Relaxed structures from a DFT study of the reaction Si-C + NH3 → Si-NH2 + H-C of one molecule with one Si-C bond in organosilicate glass (SiCOH) with CH2 as a quarter of its bridges (modelled as Si32C16O48H32)

They can include metastable forms, forms that only their symmetry keeps from distorting, and reference structures, such as a clean host or a free molecule. Many lattices were held, and may come from another functional. Learned potentials proposed many of the starting structures, and made any amorphous part.

A cell of the film with the gas or its products, at a minimum along the reaction's path (16 C, 35 H, 1 N, 48 O and 32 Si atoms), relaxed in r2SCAN+rVV10:
132
Lattice="12.08 0.0068 0.0927 0.0092 11.5785 -0.2185 0.0942 -0.2168 11.8765" pbc="T T T"
O 8.587 0.563 0.127
H 6.422 6.886 0.477
H 2.013 9.179 0.486
O 2.56 2.03 0.597
Si 8.474 5.743 0.657
C 6.577 5.809 0.671
O 11.361 8.19 0.723
H 3.782 6.585 0.939
Si 3.542 0.811 0.986
H 10.303 4.034 1.042
Si 1.684 3.302 1.058
O 5.044 1.35 1.201
Si 11.569 1.376 1.498
C 1.786 9.188 1.548
O 0.227 2.814 1.597
H 8.826 3.5 1.613
N 9.472 4.302 1.578
Si 8.401 0.834 1.723
O 0.454 0.14 1.807
O 7.446 2.189 1.825
Si 0.381 8.019 1.834
H 6.754 10.643 1.78
O 1.015 6.491 1.876
C 3.918 6.37 2.011
H 2.666 8.752 2.039
O 5.353 3.795 2.22
Si 5.534 5.427 2.15
H 8.305 7.746 2.169
Si 5.867 2.269 2.298
O 2.314 4.118 2.276
Si 1.649 10.865 2.267
O 3.037 0.127 2.365
C 8.678 6.728 2.381
C 7.553 11.043 2.424
C 10.04 1.244 2.521
H 9.752 4.506 2.54
H 4.134 7.341 2.479
Si 2.293 5.711 2.576
H 9.75 6.86 2.591
H 8.256 10.216 2.596
H 9.921 2.137 3.148
H 10.246 0.432 3.235
H 10.829 9.108 3.435
O 6.238 5.946 3.545
C 11.706 8.461 3.587
Si 7.813 6.22 3.924
O 1.348 10.735 3.854
C 5.727 1.54 3.986
H 11.35 7.565 4.114
H 4.679 10.323 4.127
H 4.674 1.331 4.214
O 2.038 5.738 4.176
Si 6.745 -0.015 4.26
H 6.01 9.217 4.394
O 8.447 4.778 4.476
O 2.225 8.348 4.601
Si 0.892 9.336 4.552
H 6.054 2.308 4.699
C 5.627 10.205 4.678
H 7.573 8.387 5.162
O 7.983 0.256 5.342
Si 2.196 6.867 5.292
C 7.979 7.394 5.377
H 9.067 7.554 5.479
Si 8.585 4.192 5.985
O 7.862 2.742 6.126
O 3.549 6.548 6.093
H 0.681 1.672 6.233
H 0.92 3.422 6.301
O 10.164 3.975 6.307
O 0.9 6.859 6.265
C 0.419 9.702 6.281
H 11.569 10.285 6.436
Si 8.422 1.267 6.527
Si 5.144 10.208 6.454
O 10.034 1.406 6.744
H 1.235 10.298 6.712
O 4.266 -0.012 6.945
C 0.534 2.56 6.861
O 4.261 8.914 6.881
O 7.875 5.178 7.044
Si 7.453 6.763 7.05
Si 0.283 8.095 7.146
Si 10.806 2.786 7.234
O 5.845 6.813 7.293
Si 4.343 7.341 7.255
O 10.797 7.781 7.442
O 6.4 10.226 7.512
O 7.845 0.799 7.955
O 2.985 1.874 8.274
Si 3.898 0.55 8.437
Si 1.459 2.418 8.443
H 8.045 8.677 8.404
C 8.222 7.604 8.509
O 1.146 8.138 8.508
Si 6.892 11.371 8.576
O 3.595 7.059 8.666
Si 9.994 7.236 8.747
O 10.438 3.094 8.806
O 10.199 5.645 8.825
H 10.645 10.319 8.888
O 3.037 10.931 8.909
H 10.035 0.394 9.062
O 1.543 3.917 9.077
H 5.773 1.865 9.32
C 5.459 0.817 9.4
O 0.683 1.391 9.435
H 7.66 7.278 9.396
Si 2.273 7.527 9.477
C 10.455 11.202 9.511
Si 10.226 4.377 9.834
O 7.735 10.62 9.751
O 10.763 7.955 10.001
H 7.936 4.604 10.255
O 1.655 6.274 10.294
Si 2.562 10.386 10.347
Si 1.107 4.747 10.395
O 2.72 8.768 10.435
Si 11.979 0.325 10.454
H 5.274 0.625 10.461
O 1.007 10.766 10.586
O 11.593 4.603 10.726
Si 9.077 10.784 10.689
C 8.756 4.31 10.933
H 8.52 3.27 11.209
Si 10.235 8.046 11.533
O 3.533 11.058 11.471
O 9.431 9.471 11.604
O 1.786 4.088 11.688
H 6.224 5.07 11.691
O 9.228 6.818 11.692
O 11.439 1.094 11.777

A cell of the film with the gas or its products, at a minimum along the reaction's path (16 C, 35 H, 1 N, 48 O and 32 Si atoms), relaxed in r2SCAN+rVV10:
132
Lattice="12.08 0.0068 0.0927 0.0092 11.5785 -0.2185 0.0942 -0.2168 11.8765" pbc="T T T"
O 8.638 0.504 0.078
Si 8.47 5.384 0.276
H 6.467 6.676 0.326
H 1.301 9.497 0.357
O 2.48 1.984 0.577
C 6.644 5.643 0.666
H 3.84 6.508 0.913
O 11.195 8.035 0.851
Si 3.489 0.791 0.978
Si 1.682 3.314 1.029
O 4.958 1.384 1.207
H 10.398 4.415 1.276
H 2.562 8.867 1.402
C 1.55 9.287 1.395
Si 11.526 1.474 1.493
N 9.433 4.663 1.473
Si 8.388 0.897 1.649
O 0.206 2.905 1.557
O 7.353 2.172 1.696
H 6.82 10.643 1.684
O 1.093 6.519 1.872
Si 0.329 7.98 1.866
O 0.354 0.248 1.961
C 3.989 6.362 1.997
H 7.961 7.716 2.089
O 2.355 4.129 2.231
Si 5.594 5.399 2.195
O 2.974 0.09 2.341
Si 5.841 2.25 2.293
O 5.345 3.79 2.329
Si 1.557 10.891 2.284
C 7.596 11.062 2.345
C 9.963 1.461 2.45
H 4.179 7.366 2.406
H 9.246 4.676 2.467
H 9.517 7.012 2.52
H 8.332 10.261 2.493
Si 2.351 5.715 2.572
H 9.768 2.478 2.809
C 8.609 7.452 2.928
H 10.151 0.842 3.338
H 8.885 8.382 3.433
H 10.913 9.102 3.517
O 6.269 5.974 3.581
C 11.754 8.407 3.654
O 1.379 10.687 3.88
C 5.734 1.478 3.965
H 4.708 10.254 4.082
Si 6.771 -0.068 4.186
H 4.684 1.25 4.191
O 2.072 5.738 4.173
Si 7.73 6.4 4.171
H 11.362 7.529 4.185
H 6.06 9.156 4.258
O 8.512 4.979 4.543
Si 0.95 9.291 4.589
C 5.675 10.124 4.596
H 6.052 2.234 4.693
O 2.296 8.325 4.674
O 8.006 0.189 5.275
Si 2.227 6.827 5.332
H 7.191 8.332 5.63
C 7.743 7.397 5.726
H 8.801 7.707 5.791
O 7.973 2.711 5.948
Si 8.681 4.178 5.948
O 3.567 6.444 6.135
H 0.822 1.56 6.152
H 1.056 3.308 6.208
O 10.268 3.917 6.196
O 0.923 6.848 6.31
C 0.418 9.68 6.295
Si 8.49 1.231 6.406
Si 5.26 10.085 6.394
H 11.562 10.255 6.399
O 10.113 1.324 6.568
O 4.298 11.376 6.692
C 0.642 2.455 6.762
H 1.206 10.288 6.759
O 4.531 8.718 6.875
Si 10.909 2.682 7.066
O 7.966 5.015 7.135
Si 0.271 8.086 7.176
Si 7.39 6.543 7.307
Si 4.381 7.175 7.325
O 6.55 10.211 7.399
O 10.777 7.792 7.512
O 5.785 6.442 7.567
O 7.932 0.824 7.869
O 3.028 1.728 8.22
Si 3.949 0.407 8.39
Si 1.518 2.319 8.382
Si 6.995 11.359 8.476
O 10.527 2.953 8.64
O 1.108 8.169 8.553
O 10.335 5.529 8.69
O 3.531 7.031 8.687
C 8.215 7.374 8.731
H 7.961 8.439 8.682
Si 10.029 7.108 8.786
O 3.11 10.798 8.908
H 10.113 0.228 9.014
O 1.618 3.822 9.018
H 10.775 10.183 8.962
H 5.778 1.808 9.205
C 5.524 0.745 9.308
O 0.709 1.323 9.378
Si 2.223 7.5 9.501
C 10.533 11.094 9.525
Si 10.32 4.223 9.649
H 7.792 6.994 9.67
O 7.811 10.594 9.662
H 7.962 4.299 9.898
O 10.768 7.708 10.113
O 1.581 6.211 10.233
Si 1.131 4.655 10.323
H 5.367 0.56 10.377
Si 2.611 10.318 10.363
Si 12.027 0.291 10.455
O 2.708 8.698 10.492
C 8.767 4.1 10.621
O 11.618 4.429 10.624
O 1.067 10.75 10.59
Si 9.112 10.706 10.664
H 8.623 3.064 10.963
O 9.372 9.343 11.549
O 3.574 11.028 11.465
O 1.832 4.073 11.637
Si 10.135 7.894 11.596
O 11.502 1.082 11.764
H 6.197 4.801 11.811
O 9.065 6.709 11.794

A cell of the film after the reaction (16 C, 35 H, 1 N, 48 O and 32 Si atoms), relaxed in r2SCAN+rVV10:
132
Lattice="12.08 0.0068 0.0927 0.0092 11.5785 -0.2185 0.0942 -0.2168 11.8765" pbc="T T T"
O 8.636 0.504 0.076
Si 8.474 5.385 0.276
H 6.477 6.69 0.338
H 1.318 9.501 0.362
O 2.489 1.99 0.577
C 6.649 5.653 0.667
O 11.199 8.045 0.85
H 3.837 6.512 0.911
Si 3.493 0.791 0.973
Si 1.684 3.315 1.03
O 4.967 1.374 1.196
H 10.4 4.416 1.277
H 2.571 8.866 1.414
C 1.56 9.29 1.401
Si 11.529 1.468 1.494
O 0.207 2.9 1.549
N 9.435 4.661 1.473
Si 8.39 0.898 1.646
O 7.357 2.174 1.69
H 6.818 10.646 1.685
O 1.091 6.523 1.87
Si 0.333 7.987 1.866
O 0.361 0.249 1.97
C 3.987 6.362 1.993
H 7.967 7.72 2.093
O 2.347 4.13 2.238
Si 5.592 5.396 2.187
O 2.982 0.096 2.342
Si 5.842 2.249 2.28
O 5.336 3.786 2.304
Si 1.567 10.894 2.29
C 7.595 11.065 2.345
C 9.966 1.457 2.449
H 4.179 7.364 2.405
H 9.247 4.673 2.467
H 9.512 6.983 2.515
H 8.33 10.263 2.495
Si 2.347 5.718 2.572
H 9.774 2.474 2.809
C 8.614 7.439 2.929
H 10.149 0.837 3.337
H 8.911 8.361 3.435
H 10.923 9.118 3.518
O 6.269 5.956 3.578
C 11.76 8.417 3.655
O 1.394 10.691 3.886
C 5.737 1.489 3.958
H 4.701 10.269 4.083
Si 6.77 -0.06 4.185
H 4.687 1.268 4.192
O 2.069 5.746 4.173
Si 7.726 6.391 4.171
H 11.362 7.543 4.186
H 6.052 9.168 4.243
O 8.512 4.976 4.547
Si 0.958 9.297 4.594
C 5.67 10.134 4.592
H 6.063 2.249 4.679
O 2.303 8.33 4.683
O 8.003 0.194 5.277
Si 2.233 6.831 5.335
H 7.14 8.309 5.618
C 7.721 7.394 5.723
H 8.769 7.736 5.787
O 7.971 2.713 5.96
Si 8.683 4.178 5.954
O 3.577 6.439 6.127
H 0.819 1.553 6.156
H 1.057 3.301 6.211
O 10.27 3.916 6.2
O 0.934 6.851 6.32
C 0.417 9.683 6.298
Si 8.489 1.232 6.411
Si 5.262 10.084 6.391
H 11.559 10.256 6.399
O 10.112 1.323 6.57
O 4.294 11.369 6.692
C 0.641 2.449 6.765
H 1.201 10.292 6.767
O 4.543 8.711 6.869
Si 10.909 2.679 7.069
O 7.97 5.018 7.139
Si 0.272 8.089 7.178
Si 7.387 6.543 7.31
Si 4.383 7.17 7.323
O 6.551 10.213 7.396
O 10.778 7.787 7.508
O 5.783 6.433 7.58
O 7.932 0.824 7.875
O 3.025 1.721 8.222
Si 3.946 0.399 8.391
Si 1.516 2.311 8.385
Si 6.992 11.358 8.477
O 10.528 2.952 8.643
O 1.101 8.177 8.559
O 10.337 5.531 8.699
O 3.518 7.033 8.675
C 8.215 7.377 8.729
H 7.961 8.442 8.68
Si 10.03 7.11 8.786
H 10.763 10.187 8.949
O 3.109 10.788 8.907
H 10.107 0.236 9.02
O 1.62 3.811 9.026
H 5.769 1.805 9.207
C 5.519 0.74 9.308
O 0.708 1.312 9.378
Si 2.217 7.498 9.499
C 10.526 11.092 9.522
Si 10.32 4.222 9.653
H 7.793 6.998 9.669
O 7.805 10.591 9.664
H 7.964 4.307 9.896
O 10.768 7.719 10.11
O 1.576 6.207 10.226
Si 1.131 4.651 10.325
H 5.364 0.553 10.377
Si 2.608 10.31 10.361
Si 12.025 0.279 10.454
O 2.71 8.69 10.494
C 8.765 4.099 10.622
O 11.619 4.421 10.628
O 1.061 10.733 10.584
Si 9.108 10.704 10.663
H 8.614 3.063 10.96
O 3.566 11.026 11.463
O 1.835 4.08 11.642
Si 10.139 7.898 11.595
O 9.369 9.343 11.551
O 11.504 1.064 11.767
H 6.204 4.821 11.802
O 9.077 6.706 11.791

A cell of the film after the gas was taken out (16 C, 32 H, 48 O and 32 Si atoms), relaxed in r2SCAN+rVV10:
128
Lattice="12.08 0.0068 0.0927 0.0092 11.5785 -0.2185 0.0942 -0.2168 11.8765" pbc="T T T"
O 8.844 7.187 0.018
O 8.566 0.674 0.169
H 10.313 3.998 0.322
O 2.428 2.092 0.356
C 6.668 5.483 0.438
H 1.363 9.553 0.369
Si 8.525 5.683 0.634
H 3.894 6.725 0.723
O 11.244 8.052 0.69
Si 3.297 0.875 0.992
Si 1.555 3.322 0.962
O 4.766 1.394 1.371
C 1.508 9.352 1.428
Si 11.438 1.502 1.643
H 2.533 8.983 1.554
Si 8.305 1.073 1.731
O 7.186 2.271 1.708
C 4.042 6.505 1.792
O 1.11 6.574 1.804
Si 0.299 8.005 1.785
O 0.359 2.74 1.882
O 2.458 4.259 1.88
H 6.899 10.712 1.879
Si 5.579 5.439 1.956
O 12.023 0.097 2.207
O 2.58 0.325 2.34
O 5.212 3.877 2.289
H 4.27 7.464 2.277
Si 5.691 2.333 2.353
Si 2.441 5.795 2.373
C 9.136 5.824 2.407
H 9.712 6.758 2.407
Si 1.312 10.916 2.36
C 9.833 1.82 2.453
H 9.662 2.903 2.473
C 7.641 11.229 2.509
H 9.862 5.038 2.652
H 8.44 10.499 2.703
O 6.399 6.056 3.241
H 10.714 8.947 3.442
H 9.938 1.508 3.501
C 11.608 8.315 3.549
Si 7.922 5.9 3.805
O 2.312 5.666 3.991
H 11.292 7.372 4.015
O 1.188 10.608 3.955
C 5.701 1.638 4.066
H 4.856 10.232 4.123
Si 6.784 0.122 4.331
H 4.676 1.414 4.389
O 2.133 8.23 4.548
O 8.065 4.458 4.594
Si 0.763 9.156 4.576
H 6.279 9.324 4.582
H 6.06 2.435 4.732
H 7.978 8.233 4.654
C 5.758 10.274 4.757
C 8.216 7.246 5.067
Si 2.235 6.729 5.181
H 9.303 7.265 5.26
O 8.001 0.424 5.426
O 0.9 6.521 6.087
O 3.529 6.556 6.112
H 0.579 1.895 6.215
Si 8.368 4.178 6.157
C 0.197 9.292 6.328
H 0.836 3.632 6.413
O 9.98 4.066 6.402
H 11.266 9.721 6.465
Si 5.11 10.281 6.48
O 7.698 2.767 6.593
Si 8.382 1.297 6.728
O 4.088 9.039 6.746
Si 7.5 6.951 6.769
O 9.988 1.511 6.905
C 0.452 2.733 6.913
O 5.906 7.179 6.909
H 0.87 9.981 6.858
O 4.29 0.094 6.952
O 7.722 5.354 7.038
Si 4.361 7.488 7.132
Si 0.283 7.623 7.132
Si 10.726 2.927 7.317
O 10.911 7.055 7.606
H 8.574 8.955 7.656
O 6.242 10.186 7.671
O 7.882 0.611 8.084
C 8.319 7.976 8.076
O 2.921 1.879 8.234
Si 3.888 0.61 8.449
O 1.268 7.726 8.412
Si 1.429 2.472 8.458
O 3.854 7.194 8.651
Si 6.82 11.313 8.71
Si 9.787 7.159 8.774
O 10.394 3.276 8.892
H 7.582 8.155 8.868
O 3.052 10.98 8.931
H 10.636 10.419 9.006
O 1.688 3.94 9.105
H 9.987 0.473 9.171
O 9.322 5.678 9.245
H 5.812 1.906 9.278
C 5.436 0.887 9.44
O 0.609 1.479 9.453
Si 2.468 7.476 9.455
C 10.41 11.294 9.629
Si 10.238 4.533 9.933
O 7.652 10.587 9.911
O 10.498 7.946 10.019
O 11.686 5.282 10.092
Si 1.139 4.879 10.291
Si 2.537 10.422 10.349
O 2.077 6.207 10.397
O 2.668 8.805 10.364
Si 11.952 0.43 10.538
H 5.215 0.796 10.509
O 0.982 10.835 10.572
Si 9.027 10.846 10.788
H 8.887 3.226 11.512
O 3.46 11.051 11.538
O 1.104 4.013 11.639
C 9.551 4.099 11.587
Si 10.072 8.071 11.582
H 6.551 4.364 11.726
H 6.454 6.114 11.686
O 9.42 9.555 11.72
O 11.529 1.211 11.896

A cell of the film with the gas or its products, at a minimum along the reaction's path (16 C, 35 H, 1 N, 48 O and 32 Si atoms), relaxed in r2SCAN+rVV10:
132
Lattice="11.7516 0.0653 0.281 0.067 12.158 -0.0849 0.2799 -0.0834 11.991" pbc="T T T"
H 5.117 3.347 0.133
C 4.488 11.697 0.069
H 5.038 0.437 0.283
Si 2.728 6.638 0.435
O 1.921 0.675 0.508
C 4.499 7.132 0.613
Si 8.079 7.262 0.655
O 7.189 10.466 0.804
Si 1.633 2.208 0.942
C 5.184 4.139 0.892
O 1.648 7.712 1.043
O 0.088 10.908 1.024
O 2.596 5.277 1.344
O 9.378 6.694 1.441
H 6.026 3.87 1.545
Si 10.234 11.173 1.466
H 9.317 1.328 1.711
O 0.214 2.248 1.682
H 4.673 7.352 1.671
O 7.106 8.023 1.735
Si 4.152 11.046 1.77
O 2.832 2.739 1.896
Si 3.633 4.159 1.907
O 2.623 10.545 1.879
Si 6.677 9.553 2.047
O 5.088 9.759 2.164
Si 1.08 10.76 2.328
C 9.761 0.612 2.416
O 9.709 9.895 2.359
Si 1.089 7.823 2.57
O 4.403 0.043 2.949
Si 9.982 6.55 2.954
O 11.561 6.913 2.993
O 0.649 9.326 2.982
H 9.002 0.408 3.184
Si 11.268 1.43 3.176
O 9.804 4.989 3.395
C 0.704 0.044 3.518
O 4.031 4.478 3.456
O 2.316 7.422 3.549
O 7.385 9.925 3.461
Si 8.946 9.472 3.733
H 1.65 0.536 3.78
C 9.06 7.665 4.11
H 8.032 7.283 4.182
H 0.373 11.835 4.391
Si 4.543 0.52 4.484
O 4.104 2.085 4.543
H 0.37 2.84 4.462
C 11.066 2.616 4.595
H 4.925 6.781 4.603
H 6.984 0.805 4.733
Si 4.618 3.596 4.681
O 6.248 3.624 4.673
Si 10.086 4.165 4.775
O 9.477 10.355 4.989
Si 2.567 7.105 5.116
H 9.528 7.527 5.094
H 6.5 11.365 5.144
C 6.19 0.276 5.276
O 3.507 11.893 5.328
O 1.731 5.74 5.415
H 10.814 2.021 5.485
O 8.693 3.79 5.508
C 4.357 6.992 5.521
O 10.87 5.226 5.753
H 4.684 7.975 5.884
Si 7.165 3.83 6.039
O 4.185 4.246 6.102
O 1.943 8.266 6.086
Si 0.477 5.303 6.343
H 7.134 6.301 6.288
O 11.141 8.916 6.474
Si 10.086 10.149 6.478
Si 4.807 5.649 6.717
O 2.021 1.462 6.83
C 6.666 5.457 6.813
O 10.895 11.523 6.825
Si 3.134 0.286 6.915
O 0.858 3.841 6.907
Si 6.126 0.846 7.058
Si 0.65 8.297 7.068
C 6.883 2.518 7.33
H 7.938 9.305 7.34
O 4.536 0.863 7.501
Si 0.954 2.409 7.585
C 0.271 6.585 7.662
O 2.627 11.236 7.727
H 7.856 2.339 7.814
C 8.8 9.832 7.771
O 11.234 1.782 7.854
H 7.019 5.486 7.852
O 6.924 11.907 7.947
H 6.267 2.98 8.115
O 4.098 5.869 8.172
Si 10.843 0.271 8.264
O 0.951 9.294 8.321
H 11.023 6.601 8.392
H 0.993 6.35 8.455
H 9.266 9.131 8.479
Si 8.202 11.314 8.726
Si 1.541 10.731 8.827
O 9.367 0.23 8.913
O 0.289 11.78 8.905
O 1.379 2.595 9.122
O 3.699 3.717 9.694
Si 3.987 5.324 9.698
Si 2.606 2.621 10.148
O 3.329 1.167 10.244
H 2.508 7.214 10.151
O 7.826 10.845 10.244
H 5.9 1.636 10.358
O 5.45 5.503 10.402
H 8.273 8.025 10.39
H 3.141 9.825 10.353
N 6.912 1.712 10.469
H 1.7 5.696 10.54
C 2.363 10.595 10.461
H 7.127 2.696 10.614
C 2.655 6.232 10.626
H 9.899 8.215 11.047
H 1.647 10.213 11.201
Si 3.186 12.079 11.229
H 7.163 1.219 11.324
C 8.833 8.346 11.279
Si 8.506 10.16 11.55
H 5.359 10.915 11.46
O 1.95 3.02 11.577
Si 5.846 5.654 11.996
H 5.01 7.961 12.038
O 9.868 10.95 11.964
O 7.453 5.96 12.063

A cell of the film with the gas or its products, at a minimum along the reaction's path (16 C, 35 H, 1 N, 48 O and 32 Si atoms), relaxed in r2SCAN+rVV10:
132
Lattice="11.7516 0.0653 0.281 0.067 12.158 -0.0849 0.2799 -0.0834 11.991" pbc="T T T"
C 4.498 11.696 0.074
H 5.111 0.396 0.251
Si 2.726 6.645 0.437
O 1.924 0.688 0.515
C 4.502 7.121 0.611
Si 8.057 7.254 0.656
C 5.14 4.101 0.808
O 7.179 10.456 0.81
Si 1.616 2.217 0.948
O 1.654 7.724 1.048
O 2.593 5.285 1.347
O 11.836 10.981 1.307
H 5.993 3.743 1.399
O 9.358 6.687 1.439
Si 10.227 11.171 1.465
H 9.23 1.287 1.738
O 0.187 2.248 1.67
H 4.683 7.326 1.671
O 7.09 8.013 1.742
Si 4.16 11.059 1.781
O 2.798 2.753 1.921
Si 3.63 4.154 1.886
O 2.625 10.574 1.894
Si 6.666 9.547 2.052
O 5.077 9.755 2.17
O 9.702 9.875 2.338
Si 1.077 10.775 2.331
C 9.738 0.598 2.428
Si 1.076 7.832 2.567
O 4.437 0.039 2.972
Si 9.966 6.552 2.951
O 11.544 6.924 2.976
O 0.648 9.336 2.983
H 9.009 0.363 3.216
Si 11.24 1.436 3.169
O 4.091 4.48 3.416
O 9.784 4.995 3.405
C 0.687 0.058 3.519
O 7.38 9.924 3.463
O 2.289 7.414 3.556
Si 8.945 9.471 3.719
H 1.629 0.555 3.786
C 9.054 7.669 4.111
H 8.026 7.289 4.193
H 0.352 11.848 4.39
Si 4.558 0.531 4.503
O 4.133 2.1 4.541
H 0.351 2.838 4.464
C 11.045 2.622 4.594
H 4.903 6.835 4.6
Si 4.647 3.613 4.665
O 6.276 3.634 4.698
H 7.001 0.791 4.796
Si 10.078 4.179 4.786
O 9.497 10.367 4.958
Si 2.545 7.122 5.125
H 9.531 7.534 5.091
H 6.489 11.369 5.228
C 6.192 0.284 5.338
O 3.502 11.92 5.337
O 1.738 5.744 5.448
H 10.79 2.021 5.478
C 4.337 7.031 5.522
O 8.701 3.821 5.562
O 10.877 5.25 5.742
H 4.656 8.013 5.895
Si 7.166 3.867 6.073
O 4.187 4.277 6.072
O 1.898 8.285 6.077
H 7.12 6.337 6.295
Si 0.467 5.319 6.358
O 11.093 8.931 6.528
Si 10.049 10.168 6.467
Si 4.79 5.679 6.705
O 1.973 1.479 6.815
C 6.649 5.497 6.823
O 10.851 11.538 6.838
Si 3.105 0.321 6.915
O 0.817 3.857 6.938
Si 6.091 0.9 7.105
Si 0.627 8.314 7.087
H 7.806 9.451 7.189
C 6.879 2.56 7.377
O 4.494 0.929 7.505
Si 0.922 2.419 7.601
C 0.254 6.6 7.677
C 8.688 9.868 7.692
O 2.609 11.272 7.734
H 7.87 2.356 7.814
O 11.198 1.793 7.884
H 6.985 5.54 7.867
O 6.869 12.019 8.08
H 6.298 3.031 8.187
O 4.062 5.886 8.153
Si 10.819 0.276 8.279
O 0.957 9.309 8.333
H 11.007 6.612 8.408
H 9.054 9.083 8.368
H 0.978 6.362 8.467
Si 8.164 11.314 8.73
Si 1.535 10.75 8.839
O 9.339 0.226 8.935
O 1.365 2.583 9.133
O 12.017 11.847 9.196
O 3.669 3.743 9.684
Si 3.965 5.348 9.683
Si 2.599 2.633 10.153
H 2.497 7.242 10.165
O 7.822 10.843 10.248
O 3.33 1.186 10.253
O 5.437 5.537 10.368
H 8.221 8.03 10.398
H 3.136 9.843 10.356
H 1.685 5.721 10.54
C 2.363 10.619 10.469
C 2.643 6.253 10.627
H 7.181 1.76 10.922
H 9.86 8.199 11.023
H 8.768 1.458 11.082
H 1.648 10.239 11.211
Si 3.132 -0.058 11.323
C 8.802 8.342 11.277
N 7.979 1.914 11.54
H 8.17 2.915 11.513
H 5.317 10.866 11.472
O 1.946 3.033 11.584
Si 8.496 10.16 11.561
H 5.27 3.276 12.001
Si 5.832 5.64 11.968
H 5.02 7.954 12.045
O 9.868 10.942 11.959
O 7.441 5.941 12.062

A cell of the film with the gas or its products, at a minimum along the reaction's path (16 C, 35 H, 1 N, 48 O and 32 Si atoms), relaxed in r2SCAN+rVV10:
132
Lattice="11.7516 0.0653 0.281 0.067 12.158 -0.0849 0.2799 -0.0834 11.991" pbc="T T T"
Si 5.694 5.684 0.108
O 7.302 5.958 0.233
H 4.92 8.004 0.24
C 4.485 11.857 0.185
H 4.946 0.659 0.369
O 1.84 0.695 0.548
Si 2.901 6.656 0.637
Si 8.133 7.287 0.672
C 4.683 7.081 0.785
C 5.269 4.051 0.897
O 7.348 10.512 0.92
Si 1.636 2.232 1.039
O 0.227 10.849 1.106
O 1.93 7.823 1.246
H 9.625 1.264 1.279
O 9.551 6.894 1.345
H 6.122 3.702 1.493
O 2.75 5.283 1.536
Si 10.365 11.088 1.45
H 4.882 7.265 1.845
O 7.197 8.059 1.782
O 0.28 2.353 1.882
O 2.916 2.701 1.923
Si 4.257 11.174 1.903
Si 3.77 4.092 1.992
C 9.83 0.611 2.14
Si 6.777 9.59 2.129
O 2.72 10.738 2.097
O 5.188 9.85 2.196
O 9.829 9.929 2.478
Si 1.149 10.857 2.469
H 8.886 0.53 2.697
Si 1.255 7.938 2.722
Si 10.154 6.642 2.843
O 11.703 7.068 2.976
O 4.591 0.097 3.141
O 10.121 5.033 3.096
Si 11.149 1.456 3.174
O 0.807 9.425 3.169
O 4.284 4.324 3.521
C 0.58 0.123 3.627
O 7.481 9.913 3.561
O 2.381 7.481 3.784
Si 9.046 9.436 3.81
H 1.464 0.663 3.994
H 8.162 7.19 4.126
C 9.173 7.612 4.079
H 0.18 11.848 4.441
C 10.363 2.475 4.532
Si 10.026 4.301 4.543
Si 4.494 0.49 4.707
H 9.398 1.982 4.719
O 4.05 2.052 4.815
Si 4.703 3.524 4.866
H 4.919 7.021 4.876
O 6.313 3.396 5.037
O 8.533 4.655 5.071
H 9.637 7.428 5.058
O 9.594 10.235 5.112
H 6.846 0.888 5.276
Si 2.547 7.115 5.348
H 10.946 2.292 5.447
O 3.372 11.777 5.36
O 1.84 5.662 5.524
H 6.422 11.38 5.537
O 11.038 5.079 5.563
C 6.043 0.274 5.697
C 4.332 7.103 5.803
Si 7.414 4.045 6.093
O 4.168 4.328 6.165
Si 0.542 5.089 6.293
H 4.594 8.061 6.268
O 1.739 8.152 6.32
O 0.898 3.554 6.692
Si 10.003 10.056 6.669
H 8.402 1.85 6.819
H 7.148 6.377 6.77
Si 4.802 5.671 6.878
O 10.901 8.721 6.902
Si 3.02 11.993 6.938
O 10.898 11.368 7.034
O 2.219 1.28 7.149
C 6.638 5.447 7.06
H 7.607 9.831 7.128
C 8.356 2.876 7.194
H 9.393 3.226 7.27
Si 0.481 8.042 7.348
Si 5.7 0.659 7.491
H 4.607 2.741 7.513
O 2.115 10.836 7.572
Si 1.084 2.302 7.664
N 5.468 2.313 7.844
C 8.495 9.986 7.754
O 4.415 11.956 7.756
O 11.418 1.594 8.044
C 11.948 6.302 8.009
H 6.862 5.288 8.124
H 7.948 2.83 8.204
O 4.059 5.817 8.33
H 10.943 6.14 8.418
H 8.585 9.088 8.379
O 6.85 0.144 8.5
Si 10.889 0.134 8.456
H 0.906 5.962 8.523
O 0.806 8.94 8.691
H 5.563 2.541 8.831
Si 8.176 11.43 8.886
Si 1.395 10.448 8.987
O 9.401 0.259 9.055
O 1.472 2.855 9.126
O 11.929 11.588 9.461
Si 4.053 5.354 9.882
O 3.787 3.743 9.973
H 3.396 9.948 10.241
O 3.221 1.195 10.29
Si 2.594 2.694 10.263
H 2.61 7.26 10.374
O 7.875 10.928 10.394
O 5.553 5.563 10.5
H 7.853 8.078 10.494
C 2.497 10.539 10.48
H 9.608 8.1 10.723
H 1.795 5.751 10.775
C 2.759 6.275 10.839
C 8.65 8.318 11.212
H 1.986 9.99 11.288
Si 3.088 -0.048 11.376
Si 8.568 10.121 11.61
H 5.433 11.134 11.589
O 1.877 3.049 11.674
O 10.053 10.681 11.956
H 5.402 3.238 12.081
